Relaxed crystal structures

Dy3CuSnSe7 (P63), relaxed in r2SCAN:
{"group": "P6_3", "cell": {"a": 10.17, "c": 6.508}, "sites": [["Dy", "6c", 0.1555, 0.3583, 0], ["Cu", "2a", 0, 0, 0.3928], ["Sn", "2b", "1/3", "2/3", 0.5707], ["Se", "2b", "1/3", "2/3", 0.1826], ["Se", "6c", 0.0796, 0.5576, 0.752], ["Se", "6c", 0.1191, 0.2637, 0.421]]}

PtSnSe (Pca21), relaxed in r2SCAN:
{"group": "Pca2_1", "cell": {"a": 6.321, "b": 6.335, "c": 6.298}, "sites": [["Pt", "4a", 0.9988, 0.2546, 0], ["Sn", "4a", 0.6207, 0.8723, 0.62], ["Se", "4a", 0.3777, 0.6284, 0.3781]]}

Sn3Ir2Se3 (R-3), relaxed in r2SCAN:
{"group": "R-3", "cell": {"a": 12.754, "c": 15.644}, "sites": [["Ir", "6c", 0, 0, 0.2538], ["Ir", "18f", 0.8335, 0.6671, 0.4117], ["Sn", "18f", 0.8387, 0.0102, 0.1604], ["Sn", "18f", 0.9384, 0.2108, 0.5599], ["Se", "18f", 0.9343, 0.2153, 0.0661], ["Se", "18f", 0.8361, 0.0173, 0.6656]]}

SnIrSe (P21/c), relaxed in r2SCAN:
{"group": "P2_1/c", "cell": {"a": 6.439, "b": 6.378, "c": 6.474, "beta": 113.08}, "sites": [["Ir", "4e", 0.2893, 0.0064, 0.3028], ["Se", "4e", 0.3487, 0.3694, 0.1853], ["Sn", "4e", 0.1421, 0.6392, 0.3804]]}

SnIr2Se3 (P21), relaxed in r2SCAN:
{"group": "P2_1", "cell": {"a": 6.125, "b": 6.121, "c": 6.148, "beta": 93.44}, "sites": [["Ir", "2a", 0.0067, 0.0111, 0.7501], ["Ir", "2a", 0.4977, 0, 0.2611], ["Sn", "2a", 0.3755, 0.3822, 0.1191], ["Se", "2a", 0.6223, 0.6277, 0.3781], ["Se", "2a", 0.1281, 0.6297, 0.6297], ["Se", "2a", 0.8694, 0.3816, 0.8704]]}

Sn3W8Se19 (P3), relaxed in r2SCAN:
{"group": "P3", "cell": {"a": 6.638, "c": 19.611}, "sites": [["W", "3d", 0.167, 0.3334, 0.0896], ["W", "1c", "2/3", "1/3", 0.0896], ["Se", "3d", 0.3333, 0.1661, 0.005], ["Se", "1b", "1/3", "2/3", 0.0049], ["Se", "3d", 0.3333, 0.1664, 0.1742], ["Se", "1b", "1/3", "2/3", 0.1742], ["W", "3d", 0.3334, 0.1664, 0.4392], ["W", "1b", "1/3", "2/3", 0.4391], ["Se", "3d", 0.1669, 0.3333, 0.3545], ["Se", "1c", "2/3", "1/3", 0.3545], ["Se", "3d", 0.1673, 0.3333, 0.5237], ["Se", "1c", "2/3", "1/3", 0.5239], ["Sn", "3d", 0.334, 0.001, 0.7306], ["Se", "3d", 0.6661, -0.001, 0.8103]]}

Sn2Re6Se11 (R-3c), relaxed in r2SCAN:
{"group": "R-3c", "cell": {"a": 9.453, "c": 33.604}, "sites": [["Re", "36f", 0.1737, 0.1408, 0.0323], ["Se", "36f", 0.0628, 0.3355, 0.0298], ["Se", "12c", 0, 0, 0.0913], ["Se", "18e", 0.2484, 0, 0.25], ["Sn", "12c", 0, 0, 0.201]]}
